Relaxed structures from a DFT study of interstitial N in HfZrO4 (P-1)

They can include metastable forms and reference structures, such as a clean host or a free molecule. Learned potentials proposed many of the starting structures, and made any amorphous part.

A periodic cell (Hf12NO48Zr12, charge +1), relaxed in HSE06:
73
Lattice="-6.0065 5.1987 -5.2178 -6.0416 -5.2094 -5.2139 -3.3502 0.0228 10.493" pbc="T T T"
O -8.565 -0.922 -7.037
Zr -10.264 0.211 -6.713
Hf -7.405 -2.456 -6.3
Hf -7.39 2.844 -6.334
O -9.082 1.716 -6.009
O -10.937 -1.278 -5.305
O -6.28 -3.989 -5.106
O -11.384 1.266 -5.062
O -6.203 1.255 -5.117
O -8.133 -1.732 -4.392
O -8.11 3.49 -4.427
Hf -9.826 -2.818 -4.097
Hf -9.828 2.39 -4.104
Hf -4.728 2.423 -4.078
Zr -12.051 -0.235 -3.662
Zr -6.923 -0.238 -3.691
O -8.612 0.896 -3.383
O -10.445 -1.329 -2.682
O -5.334 -1.34 -2.74
O -5.347 3.852 -2.712
O -5.834 -3.854 -2.464
O -5.836 1.351 -2.476
O -10.928 1.32 -2.447
O -12.803 -0.949 -1.774
O -7.626 -0.876 -1.769
O -2.557 -0.868 -1.841
O -7.654 4.316 -1.787
Zr -14.519 0.197 -1.489
Zr -9.322 0.233 -1.487
Zr -4.258 0.221 -1.505
Hf -11.474 -2.323 -1.059
Hf -6.476 2.823 -1.053
Hf -6.46 -2.395 -1.045
O -8.173 -3.469 -0.746
O -8.188 1.738 -0.746
O -3.063 1.691 -0.734
O -4.907 -1.259 -0.094
O -10 -1.243 -0.06
O -5.389 1.274 0.145
O -10.504 1.269 0.151
O -12.376 -1.724 0.786
O -7.207 3.473 0.839
O -7.187 -1.718 0.927
Hf -8.914 -2.833 1.154
Hf -8.938 2.406 1.151
Zr -6.021 -0.15 1.524
Zr -0.918 -0.218 1.527
Zr -11.215 -0.23 1.56
O -12.933 0.819 1.841
O -2.609 0.879 1.847
O -7.746 -4.344 1.854
O -7.785 0.864 1.889
O -9.604 -1.346 2.549
O -4.533 -1.35 2.527
O -9.594 3.88 2.525
O -4.899 1.371 2.749
O -10.069 -3.859 2.77
O -10.126 1.365 2.774
O -6.67 -0.65 3.658
Zr -8.67 0.153 3.735
Zr -3.337 0.228 3.743
Hf -5.535 -2.474 4.218
O -7.335 -3.426 4.411
O -7.078 1.535 4.44
N -6.857 0.201 4.888
O -4.022 -1.259 5.125
O -9.116 3.903 5.139
O -9.222 -1.327 5.152
O -4.418 1.321 5.37
O -6.268 -1.881 6.144
Hf -8.065 -2.818 6.36
Zr -5.243 -0.181 6.707
O -6.832 1.032 7.179

A periodic cell (Hf12NO48Zr12, net moment 1 μB), relaxed in HSE06:
73
Lattice="-6.0065 5.1987 -5.2178 -6.0416 -5.2094 -5.2139 -3.3502 0.0228 10.493" pbc="T T T"
O -8.611 -0.864 -7.074
Zr -10.312 0.19 -6.636
Hf -7.423 -2.398 -6.339
Hf -7.358 2.793 -6.286
O -9.064 1.66 -5.932
O -10.953 -1.273 -5.297
O -6.372 -3.911 -5.136
O -11.41 1.252 -5.058
O -6.261 1.262 -5.084
O -8.162 -1.704 -4.443
O -8.109 3.488 -4.41
Hf -9.843 -2.84 -4.103
Hf -9.827 2.381 -4.099
Zr -6.962 -0.213 -3.689
Zr -12.086 -0.236 -3.636
O -8.648 0.895 -3.355
O -10.5 -1.362 -2.694
O -5.406 -1.358 -2.736
O -5.336 3.818 -2.696
O -5.792 -3.881 -2.469
O -10.967 1.343 -2.46
O -5.835 1.325 -2.47
O -7.693 -0.899 -1.79
O -2.564 -0.943 -1.829
O -7.638 4.311 -1.792
O -12.792 -0.861 -1.71
Zr -14.523 0.236 -1.451
Zr -9.397 0.218 -1.481
Zr -4.257 0.193 -1.518
Hf -6.502 -2.393 -1.071
Hf -6.481 2.792 -1.06
O -8.201 -3.496 -0.769
O -8.204 1.719 -0.763
O -3.09 1.723 -0.811
O -10.033 -1.276 -0.081
O -4.925 -1.29 -0.111
O -5.377 1.266 0.138
O -10.535 1.268 0.154
O -7.235 -1.747 0.826
O -7.213 3.457 0.848
O -12.238 -1.932 0.899
Hf -8.963 -2.839 1.124
Hf -8.949 2.384 1.131
N -13.216 0.448 1.242
Zr -11.165 -0.252 1.535
Zr -6.054 -0.222 1.531
Zr -0.877 -0.223 1.526
O -7.798 -4.357 1.844
O -7.761 0.871 1.821
O -2.593 0.894 1.83
O -12.607 1.353 2.062
O -9.615 -1.368 2.537
O -4.464 -1.341 2.514
O -9.592 3.859 2.546
O -4.921 1.335 2.749
O -10.107 -3.865 2.763
O -10.025 1.345 2.791
O -6.77 -0.848 3.41
Zr -8.486 0.23 3.735
Zr -3.346 0.208 3.72
Hf -5.605 -2.356 4.142
Hf -5.574 2.791 4.173
O -7.39 -3.351 4.352
O -7.316 1.738 4.445
O -4.019 -1.287 5.137
O -9.203 -1.246 5.138
O -9.138 3.942 5.165
O -4.463 1.238 5.348
O -6.398 -1.639 5.971
Hf -8.144 -2.737 6.271
Hf -8.02 2.381 6.373
Zr -5.16 -0.23 6.774
O -6.892 0.843 7.084

A periodic cell (Hf12NO48Zr12, charge -1), relaxed in HSE06:
73
Lattice="-6.0065 5.1987 -5.2178 -6.0416 -5.2094 -5.2139 -3.3502 0.0228 10.493" pbc="T T T"
O -8.556 -0.866 -7.042
Zr -10.268 0.212 -6.82
Hf -7.39 -2.406 -6.336
Hf -7.373 2.779 -6.278
O -9.023 1.64 -5.855
O -10.946 -1.268 -5.328
O -6.344 -3.934 -5.149
O -6.256 1.242 -5.083
O -11.42 1.273 -5.085
O -8.14 -1.73 -4.429
O -8.108 3.494 -4.401
Hf -9.849 -2.822 -4.126
Hf -9.822 2.358 -4.105
Zr -12.066 -0.222 -3.688
Zr -6.946 -0.238 -3.683
O -8.631 0.886 -3.333
O -10.494 -1.351 -2.711
O -5.384 -1.369 -2.734
O -5.405 3.748 -2.691
O -5.904 -3.856 -2.48
O -10.966 1.335 -2.471
O -5.837 1.286 -2.464
O -7.689 -0.898 -1.782
O -2.557 -0.943 -1.833
O -7.653 4.326 -1.777
O -12.785 -0.86 -1.739
Zr -14.507 0.224 -1.461
Zr -9.396 0.216 -1.477
Zr -4.256 0.189 -1.518
Hf -6.495 -2.403 -1.069
Hf -6.474 2.797 -1.063
O -8.229 -3.47 -0.779
O -8.209 1.72 -0.76
O -3.08 1.725 -0.824
O -10.061 -1.262 -0.084
O -4.919 -1.282 -0.107
O -5.377 1.265 0.13
O -10.546 1.288 0.151
O -7.241 -1.74 0.831
O -7.21 3.46 0.846
O -12.282 -1.901 0.876
Hf -8.975 -2.819 1.122
Hf -8.946 2.385 1.133
Zr -11.252 -0.199 1.533
Zr -6.047 -0.225 1.526
Zr -0.87 -0.216 1.526
N -13.281 0.38 1.496
O -7.794 -4.349 1.826
O -7.755 0.869 1.813
O -2.618 0.879 1.809
O -12.584 1.484 2.214
O -9.613 -1.36 2.529
O -4.468 -1.341 2.518
O -9.585 3.866 2.536
O -4.932 1.345 2.738
O -10.1 -3.866 2.756
O -10.011 1.351 2.789
O -6.774 -0.852 3.4
Zr -8.498 0.212 3.726
Zr -3.349 0.22 3.711
Hf -5.597 -2.353 4.14
Hf -5.583 2.799 4.164
O -7.364 -3.377 4.364
O -7.319 1.73 4.434
O -9.18 -1.267 5.141
O -4.01 -1.276 5.132
O -9.134 3.932 5.158
O -4.481 1.249 5.35
O -6.391 -1.615 5.948
Hf -8.089 -2.798 6.29
Hf -8.037 2.368 6.363
Zr -5.153 -0.23 6.766
O -6.883 0.852 7.083

A periodic cell (Hf12NO48Zr12, charge -2, net moment 1 μB), relaxed in HSE06:
73
Lattice="-6.0065 5.1987 -5.2178 -6.0416 -5.2094 -5.2139 -3.3502 0.0228 10.493" pbc="T T T"
O -8.575 -0.865 -7.075
Zr -10.255 0.267 -6.881
Hf -7.457 2.737 -6.354
Hf -7.358 -2.383 -6.346
O -9.011 1.55 -5.76
O -10.951 -1.249 -5.34
O -6.343 -3.918 -5.159
O -6.251 1.237 -5.098
O -11.428 1.3 -5.078
O -8.141 -1.697 -4.45
O -8.12 3.501 -4.43
Hf -9.835 -2.799 -4.144
Hf -9.81 2.352 -4.082
Zr -12.063 -0.204 -3.7
Zr -6.917 -0.24 -3.689
O -8.598 0.906 -3.296
O -5.364 -1.367 -2.729
O -10.487 -1.334 -2.728
O -5.412 3.739 -2.7
O -5.919 -3.849 -2.474
O -10.955 1.346 -2.47
O -5.835 1.292 -2.471
O -7.681 -0.903 -1.786
O -2.549 -0.889 -1.827
O -7.65 4.329 -1.803
O -12.775 -0.85 -1.739
Zr -9.384 0.224 -1.478
Zr -4.252 0.213 -1.528
Zr -14.491 0.234 -1.428
Hf -6.48 -2.391 -1.067
Hf -6.463 2.816 -1.073
O -8.217 -3.457 -0.773
O -8.194 1.723 -0.751
O -3.073 1.755 -0.838
O -4.907 -1.266 -0.11
O -10.055 -1.249 -0.104
O -10.541 1.321 0.144
O -5.365 1.282 0.122
O -7.238 -1.72 0.829
O -7.209 3.483 0.836
O -12.258 -1.916 0.868
Hf -8.982 -2.79 1.135
Hf -8.938 2.391 1.132
N -13.44 0.234 1.318
Zr -6.031 -0.209 1.519
Zr -0.837 -0.218 1.48
Zr -11.382 -0.114 1.529
O -7.791 -4.333 1.836
O -7.723 0.892 1.803
O -2.599 0.896 1.788
O -12.456 1.692 2.388
O -9.595 -1.347 2.537
O -4.455 -1.324 2.514
O -9.598 3.868 2.505
O -4.912 1.36 2.728
O -10.092 -3.855 2.755
O -9.969 1.337 2.773
O -6.753 -0.832 3.386
Zr -8.495 0.204 3.721
Zr -3.324 0.24 3.695
Hf -5.576 -2.328 4.127
Hf -5.566 2.809 4.155
O -7.348 -3.345 4.347
O -7.304 1.736 4.424
O -9.164 -1.259 5.144
O -3.988 -1.253 5.112
O -9.186 3.892 5.096
O -4.469 1.266 5.345
O -6.37 -1.579 5.922
Hf -7.98 -2.855 6.334
Hf -8.04 2.384 6.334
Zr -5.134 -0.206 6.757
O -6.886 0.865 7.065

A periodic cell (Hf12NO48Zr12, charge -3), relaxed in HSE06:
73
Lattice="-6.0065 5.1987 -5.2178 -6.0416 -5.2094 -5.2139 -3.3502 0.0228 10.493" pbc="T T T"
O -8.603 -0.908 -7.003
Zr -10.316 0.22 -6.685
Hf -7.397 -2.39 -6.301
Hf -7.4 2.836 -6.318
O -9.117 1.726 -5.978
O -10.981 -1.258 -5.335
O -6.318 -3.898 -5.054
O -11.473 1.331 -5.088
O -6.305 1.284 -5.105
O -8.145 -1.727 -4.384
O -8.145 3.47 -4.397
Hf -9.914 -2.785 -4.07
Hf -4.715 -2.828 -4.051
Hf -9.889 2.391 -4.093
Zr -6.973 -0.186 -3.708
Zr -12.453 -0.074 -3.741
O -8.675 0.888 -3.436
O -10.501 -1.344 -2.668
O -5.38 -1.308 -2.714
O -5.352 3.881 -2.741
O -5.866 -3.843 -2.463
O -10.927 1.353 -2.453
O -5.842 1.378 -2.502
O -12.93 -0.85 -1.868
O -2.574 -0.875 -1.801
O -7.629 -0.723 -1.805
O -7.64 4.327 -1.785
Zr -9.448 0.207 -1.503
Zr -4.248 0.251 -1.521
O -8.327 -3.162 -1.064
Hf -6.522 -2.303 -1.112
Hf -6.495 2.805 -1.061
O -3.076 1.744 -0.781
O -8.248 1.757 -0.808
O -10.086 -1.221 -0.069
O -4.902 -1.237 -0.106
O -5.388 1.265 0.103
O -10.543 1.257 0.175
O -8.27 -4.906 0.593
O -7.26 -1.652 0.727
O -12.464 -1.617 0.792
O -7.138 3.27 0.884
Hf -8.906 -2.935 1.038
Hf -8.975 2.399 1.106
Zr -6.057 -0.208 1.533
Zr -0.984 -0.209 1.546
Zr -11.189 -0.23 1.569
O -7.836 0.827 1.819
O -2.685 0.864 1.814
O -12.864 0.947 2.002
O -7.492 -3.671 2.403
O -9.669 -1.372 2.539
O -4.529 -1.331 2.509
O -9.62 3.848 2.53
O -5.007 1.358 2.692
O -10.09 -3.903 2.819
O -10.108 1.353 2.788
O -6.847 -0.893 3.431
Zr -8.527 0.234 3.729
Zr -8.528 -4.888 3.818
Zr -3.349 0.273 3.874
Hf -5.701 -2.424 4.143
Hf -5.56 2.803 4.155
O -7.382 1.779 4.419
O -7.246 -3.634 4.779
O -4.124 -1.372 5.095
O -9.186 -1.245 5.151
O -9.214 3.978 5.164
N -4.609 1.315 5.329
O -6.421 -1.646 6.052
Hf -8.073 2.432 6.335
Zr -5.123 -0.157 6.698
O -6.887 0.949 7.083

A periodic cell (Hf12NO48Zr12, charge -2, net moment 1 μB), relaxed in HSE06:
73
Lattice="-6.0065 5.1987 -5.2178 -6.0416 -5.2094 -5.2139 -3.3502 0.0228 10.493" pbc="T T T"
O -8.602 -0.888 -7.014
Zr -10.32 0.23 -6.706
Hf -7.408 -2.387 -6.308
Hf -7.403 2.829 -6.31
O -9.127 1.737 -5.997
O -10.98 -1.245 -5.327
O -6.319 -3.915 -5.072
O -11.467 1.313 -5.083
O -6.307 1.283 -5.106
O -8.151 -1.729 -4.397
O -8.138 3.466 -4.38
Hf -9.909 -2.793 -4.098
Hf -9.885 2.397 -4.102
Zr -12.285 -0.163 -3.699
Zr -6.977 -0.193 -3.711
O -8.69 0.882 -3.436
O -10.534 -1.333 -2.692
O -5.384 -1.313 -2.723
O -5.367 3.877 -2.731
O -5.866 -3.836 -2.477
O -5.852 1.373 -2.504
O -10.946 1.361 -2.45
O -2.565 -0.861 -1.787
O -12.907 -0.841 -1.833
O -7.654 -0.762 -1.815
O -7.641 4.376 -1.735
Zr -9.433 0.227 -1.506
Zr -4.252 0.244 -1.529
Hf -6.518 -2.32 -1.104
Hf -6.499 2.81 -1.069
O -8.313 -3.23 -1.001
O -8.252 1.769 -0.809
O -3.088 1.755 -0.796
O -10.095 -1.213 -0.085
O -4.912 -1.247 -0.105
O -5.389 1.262 0.095
O -10.542 1.282 0.172
O -7.277 -1.635 0.722
O -12.454 -1.637 0.804
O -8.232 -4.916 0.862
O -7.111 3.258 0.893
Hf -8.981 -2.846 1.029
Hf -8.96 2.404 1.124
Zr -6.069 -0.21 1.528
Zr -11.207 -0.209 1.562
Zr -0.979 -0.201 1.554
O -7.835 0.832 1.82
O -2.688 0.873 1.806
O -12.894 0.935 1.934
O -7.515 -3.744 2.282
O -9.672 -1.368 2.516
O -4.52 -1.327 2.519
O -9.625 3.836 2.558
O -5.001 1.364 2.691
O -10.094 -3.881 2.805
O -10.11 1.349 2.784
O -6.839 -0.895 3.425
Zr -8.527 0.233 3.727
Zr -8.554 -4.928 3.793
Zr -3.388 0.291 3.819
Hf -5.643 -2.379 4.172
Hf -5.587 2.8 4.155
O -7.383 1.775 4.421
O -7.295 -3.538 4.639
O -4.072 -1.322 5.119
O -9.193 -1.244 5.141
O -9.204 3.979 5.167
N -4.587 1.321 5.319
O -6.39 -1.655 6.059
Hf -8.079 2.428 6.343
Hf -8.072 -2.787 6.399
Zr -5.118 -0.15 6.723
O -6.889 0.939 7.075

A periodic cell (Hf12NO48Zr12, charge +3), relaxed in DD-RSH-CAM:
73
Lattice="-6.0065 5.1987 -5.2178 -6.0416 -5.2094 -5.2139 -3.3502 0.0228 10.493" pbc="T T T"
O -8.54 -0.889 -7.159
Zr -10.311 0.136 -6.598
Hf -7.403 -2.432 -6.304
Hf -7.424 2.843 -6.301
O -9.093 1.657 -6.058
O -10.947 -1.285 -5.289
O -6.296 -3.928 -5.086
O -11.396 1.243 -5.05
O -6.29 1.24 -5.069
O -8.167 -1.697 -4.468
O -8.16 3.486 -4.434
Hf -9.837 -2.842 -4.112
Hf -4.886 2.293 -4.075
Hf -9.862 2.399 -4.102
Zr -7.036 -0.223 -3.662
Zr -12.066 -0.22 -3.619
O -8.685 0.905 -3.344
O -10.488 -1.364 -2.679
O -5.433 -1.299 -2.724
O -5.32 3.86 -2.717
O -5.637 -3.859 -2.497
O -5.876 1.338 -2.469
O -10.969 1.332 -2.41
O -12.806 -0.932 -1.766
O -7.737 -0.931 -1.793
O -2.585 -0.877 -1.829
O -7.649 4.303 -1.815
Zr -9.389 0.233 -1.464
Zr -4.268 0.224 -1.5
Zr -14.508 0.217 -1.443
Hf -6.482 -2.396 -1.069
Hf -6.499 2.801 -1.044
O -3.064 1.716 -0.774
O -8.175 -3.533 -0.735
O -8.188 1.713 -0.73
O -4.938 -1.284 -0.117
O -10.148 -1.311 0.01
O -5.37 1.262 0.144
O -10.471 1.266 0.218
N -13.198 -0.169 0.633
O -7.239 -1.72 0.818
O -12.577 -1.21 0.816
O -7.207 3.502 0.817
Hf -8.899 -2.883 1.13
Hf -8.906 2.464 1.134
Zr -6.056 -0.225 1.533
Zr -0.945 -0.228 1.525
O -12.903 0.703 1.453
Zr -10.758 -0.175 1.73
O -7.768 -4.357 1.89
O -7.753 0.912 1.911
O -2.584 0.914 1.864
O -4.487 -1.347 2.509
O -9.448 -1.361 2.601
O -9.624 3.883 2.553
O -4.907 1.337 2.739
O -10.087 -3.849 2.772
O -10.012 1.359 2.83
O -6.708 -0.799 3.5
Zr -3.342 0.194 3.735
Zr -8.358 0.282 3.825
Hf -5.507 2.757 4.066
Hf -5.602 -2.381 4.181
O -7.385 -3.345 4.405
O -7.249 1.806 4.604
O -4.04 -1.255 5.157
O -9.192 -1.231 5.17
O -9.223 3.901 5.173
O -4.493 1.298 5.365
O -6.352 -1.751 6.116
Hf -8.175 -2.608 6.283
Zr -5.169 -0.181 6.8
O -6.864 0.995 7.112

A periodic cell (Hf12NO48Zr12, charge +2, net moment 1 μB), relaxed in DD-RSH-CAM:
73
Lattice="-6.0065 5.1987 -5.2178 -6.0416 -5.2094 -5.2139 -3.3502 0.0228 10.493" pbc="T T T"
O -8.57 -0.929 -7.063
Zr -10.261 0.212 -6.699
Hf -7.41 -2.459 -6.289
Hf -7.415 2.868 -6.311
O -9.079 1.71 -5.984
O -10.948 -1.273 -5.306
O -6.188 1.281 -5.155
O -6.273 -3.961 -5.091
O -11.375 1.275 -5.043
O -8.135 -1.718 -4.419
O -8.134 3.52 -4.435
Hf -9.823 -2.816 -4.104
Hf -9.833 2.396 -4.091
Hf -4.744 2.421 -4.049
Zr -12.056 -0.232 -3.661
Zr -6.934 -0.24 -3.686
O -8.597 0.916 -3.368
O -10.46 -1.341 -2.687
O -5.352 -1.341 -2.741
O -5.363 3.852 -2.704
O -5.827 1.352 -2.479
O -5.819 -3.859 -2.447
O -10.904 1.308 -2.439
O -12.814 -0.971 -1.784
O -7.641 -0.906 -1.8
O -2.556 -0.857 -1.845
O -7.678 4.297 -1.807
Zr -14.513 0.2 -1.473
Zr -9.308 0.225 -1.493
Zr -4.255 0.218 -1.521
Hf -11.471 -2.319 -1.07
Hf -6.481 2.831 -1.052
Hf -6.456 -2.398 -1.048
O -8.149 -3.488 -0.717
O -8.164 1.706 -0.717
O -3.064 1.694 -0.747
O -4.921 -1.252 -0.1
O -10.033 -1.239 -0.079
O -5.379 1.278 0.148
O -10.49 1.265 0.153
O -12.407 -1.756 0.756
O -7.22 3.495 0.819
O -7.206 -1.677 0.915
Hf -8.93 2.423 1.134
Hf -8.895 -2.834 1.157
Zr -11.272 -0.246 1.528
Zr -0.924 -0.204 1.536
Zr -6.02 -0.141 1.495
O -12.945 0.819 1.848
O -7.732 -4.327 1.887
O -7.793 0.89 1.94
O -2.606 0.905 1.872
O -9.63 -1.323 2.529
O -4.608 -1.343 2.543
O -9.6 3.876 2.537
O -10.177 1.371 2.749
O -10.05 -3.851 2.785
O -4.913 1.358 2.764
Zr -8.813 0.192 3.658
O -6.758 -0.664 3.753
Zr -3.322 0.239 3.753
Hf -5.517 -2.52 4.245
O -7.316 -3.45 4.443
O -7.067 1.363 4.471
N -6.458 0.214 4.726
O -9.203 -1.268 5.136
O -4.018 -1.266 5.132
O -9.133 3.914 5.157
O -4.377 1.34 5.389
O -6.268 -1.868 6.145
Hf -8.057 -2.811 6.371
Zr -5.197 -0.192 6.736
O -6.859 0.968 7.125

A periodic cell (Hf12NO48Zr12, charge +1), relaxed in DD-RSH-CAM:
73
Lattice="-6.0065 5.1987 -5.2178 -6.0416 -5.2094 -5.2139 -3.3502 0.0228 10.493" pbc="T T T"
O -8.579 -0.945 -7.061
Zr -10.258 0.21 -6.71
Hf -7.408 -2.456 -6.299
Hf -7.394 2.845 -6.341
O -9.069 1.698 -5.991
O -10.95 -1.278 -5.313
O -6.269 -3.991 -5.094
O -6.185 1.25 -5.112
O -11.371 1.268 -5.052
O -8.149 -1.71 -4.414
O -8.124 3.511 -4.45
Hf -9.824 -2.818 -4.099
Hf -9.824 2.391 -4.101
Hf -4.727 2.426 -4.075
Zr -12.059 -0.234 -3.663
Zr -6.925 -0.241 -3.688
O -8.597 0.915 -3.363
O -10.461 -1.328 -2.69
O -5.349 -1.341 -2.745
O -5.361 3.853 -2.72
O -5.818 -3.858 -2.452
O -5.819 1.351 -2.466
O -10.911 1.32 -2.44
O -2.568 -0.88 -1.861
O -12.809 -0.954 -1.79
O -7.641 -0.899 -1.79
O -7.672 4.294 -1.809
Zr -14.519 0.197 -1.488
Zr -9.317 0.235 -1.488
Zr -4.252 0.22 -1.507
Hf -11.477 -2.323 -1.063
Hf -6.482 2.824 -1.051
Hf -6.463 -2.396 -1.045
O -8.159 -3.49 -0.723
O -8.171 1.715 -0.723
O -3.051 1.672 -0.721
O -4.921 -1.259 -0.104
O -10.012 -1.24 -0.066
O -10.494 1.274 0.154
O -5.379 1.277 0.155
O -12.386 -1.718 0.771
O -7.222 3.493 0.822
O -7.195 -1.704 0.914
Hf -8.912 -2.832 1.156
Hf -8.937 2.406 1.153
Zr -0.926 -0.219 1.527
Zr -6.028 -0.144 1.524
Zr -11.22 -0.229 1.559
O -7.737 -4.328 1.875
O -12.921 0.832 1.862
O -7.78 0.879 1.899
O -2.591 0.904 1.871
O -9.611 -1.336 2.545
O -4.55 -1.346 2.518
O -9.608 3.884 2.518
O -10.054 -3.85 2.778
O -10.122 1.364 2.777
O -4.882 1.371 2.753
O -6.669 -0.64 3.669
Zr -8.668 0.148 3.739
Zr -3.333 0.231 3.745
Hf -5.534 -2.477 4.221
O -7.326 -3.445 4.434
O -7.06 1.518 4.435
N -6.853 0.209 4.877
O -9.232 -1.331 5.15
O -4.034 -1.257 5.118
O -9.129 3.898 5.132
O -4.409 1.321 5.373
O -6.268 -1.882 6.133
Hf -8.061 -2.823 6.365
Zr -5.252 -0.183 6.7
O -6.835 1.028 7.175

A periodic cell (Hf12NO48Zr12, net moment 1 μB), relaxed in DD-RSH-CAM:
73
Lattice="-6.0065 5.1987 -5.2178 -6.0416 -5.2094 -5.2139 -3.3502 0.0228 10.493" pbc="T T T"
O -8.62 -0.87 -7.087
Zr -10.308 0.191 -6.626
Hf -7.425 -2.4 -6.339
Hf -7.359 2.797 -6.29
O -9.057 1.653 -5.923
O -10.965 -1.273 -5.305
O -6.366 -3.906 -5.132
O -6.253 1.264 -5.077
O -11.393 1.254 -5.048
O -8.171 -1.684 -4.461
O -8.117 3.506 -4.429
Hf -9.838 -2.839 -4.099
Hf -9.822 2.384 -4.095
Zr -6.965 -0.212 -3.689
Zr -12.089 -0.235 -3.636
O -8.634 0.912 -3.338
O -10.514 -1.358 -2.702
O -5.418 -1.355 -2.742
O -5.351 3.82 -2.704
O -5.779 -3.886 -2.458
O -10.953 1.34 -2.45
O -5.821 1.321 -2.46
O -2.573 -0.952 -1.844
O -7.708 -0.916 -1.813
O -7.655 4.29 -1.815
O -12.805 -0.878 -1.729
Zr -9.393 0.218 -1.48
Zr -4.253 0.194 -1.516
Zr -14.52 0.239 -1.449
Hf -6.506 -2.393 -1.075
Hf -6.486 2.792 -1.063
O -8.188 -3.517 -0.751
O -3.08 1.708 -0.792
O -8.192 1.698 -0.743
O -10.044 -1.277 -0.088
O -4.937 -1.287 -0.117
O -5.364 1.269 0.146
O -10.522 1.264 0.162
O -7.248 -1.723 0.804
O -7.224 3.48 0.827
O -12.244 -1.924 0.881
Hf -8.957 -2.84 1.124
Hf -8.946 2.387 1.131
N -13.218 0.444 1.234
Zr -11.167 -0.255 1.534
Zr -6.059 -0.22 1.531
Zr -0.878 -0.223 1.526
O -7.745 0.894 1.845
O -2.58 0.909 1.848
O -7.782 -4.338 1.866
O -12.621 1.335 2.059
O -9.63 -1.366 2.528
O -4.478 -1.337 2.505
O -9.604 3.862 2.538
O -10.092 -3.87 2.77
O -10.018 1.343 2.796
O -4.907 1.33 2.757
O -6.786 -0.864 3.391
Zr -8.484 0.233 3.736
Zr -3.342 0.208 3.719
Hf -5.61 -2.355 4.139
Hf -5.577 2.787 4.17
O -7.38 -3.362 4.369
O -7.306 1.715 4.465
O -4.032 -1.287 5.128
O -9.211 -1.246 5.131
O -9.148 3.946 5.159
O -4.45 1.238 5.356
O -6.401 -1.631 5.965
Hf -8.142 -2.732 6.272
Hf -8.018 2.379 6.377
Zr -5.162 -0.23 6.775
O -6.877 0.857 7.105

A periodic cell (Hf12NO48Zr12, charge -1), relaxed in DD-RSH-CAM:
73
Lattice="-6.0065 5.1987 -5.2178 -6.0416 -5.2094 -5.2139 -3.3502 0.0228 10.493" pbc="T T T"
O -8.558 -0.878 -7.052
Zr -10.256 0.213 -6.812
Hf -7.385 -2.407 -6.331
Hf -7.378 2.78 -6.285
O -9.015 1.625 -5.842
O -10.962 -1.27 -5.339
O -6.327 -3.935 -5.135
O -6.25 1.244 -5.075
O -11.41 1.283 -5.071
O -8.15 -1.714 -4.446
O -8.125 3.509 -4.43
Hf -9.846 -2.82 -4.126
Hf -9.82 2.357 -4.102
Zr -12.071 -0.222 -3.691
Zr -6.95 -0.242 -3.684
O -8.615 0.907 -3.315
O -5.394 -1.367 -2.737
O -10.512 -1.349 -2.724
O -5.422 3.755 -2.707
O -5.891 -3.866 -2.465
O -10.949 1.332 -2.462
O -5.822 1.285 -2.459
O -2.568 -0.954 -1.85
O -12.804 -0.878 -1.757
O -7.705 -0.923 -1.81
O -7.677 4.301 -1.805
Zr -14.508 0.229 -1.467
Zr -9.387 0.216 -1.481
Zr -4.25 0.195 -1.516
Hf -6.502 -2.405 -1.07
Hf -6.475 2.802 -1.07
O -8.216 -3.494 -0.757
O -3.065 1.709 -0.801
O -8.193 1.697 -0.738
O -10.073 -1.265 -0.101
O -4.933 -1.281 -0.117
O -5.366 1.269 0.138
O -10.531 1.289 0.162
O -7.258 -1.715 0.805
O -7.223 3.484 0.819
O -12.294 -1.883 0.857
Hf -8.973 -2.819 1.124
Hf -8.938 2.384 1.131
Zr -11.245 -0.207 1.534
Zr -6.054 -0.224 1.525
Zr -0.889 -0.22 1.523
N -13.256 0.392 1.522
O -7.782 -4.33 1.844
O -7.735 0.896 1.839
O -2.611 0.897 1.829
O -12.582 1.494 2.23
O -9.617 -1.364 2.526
O -4.483 -1.338 2.509
O -9.606 3.864 2.521
O -4.92 1.344 2.748
O -10.087 -3.868 2.765
O -9.996 1.351 2.797
O -6.787 -0.876 3.38
Zr -8.492 0.212 3.728
Zr -3.348 0.222 3.712
Hf -5.603 -2.355 4.135
Hf -5.59 2.799 4.16
O -7.358 -3.39 4.378
O -7.306 1.703 4.458
O -9.186 -1.268 5.135
O -4.027 -1.278 5.124
O -9.146 3.933 5.149
O -4.472 1.253 5.359
O -6.394 -1.612 5.941
Hf -8.079 -2.8 6.3
Hf -8.037 2.366 6.363
Zr -5.16 -0.226 6.765
O -6.868 0.872 7.103
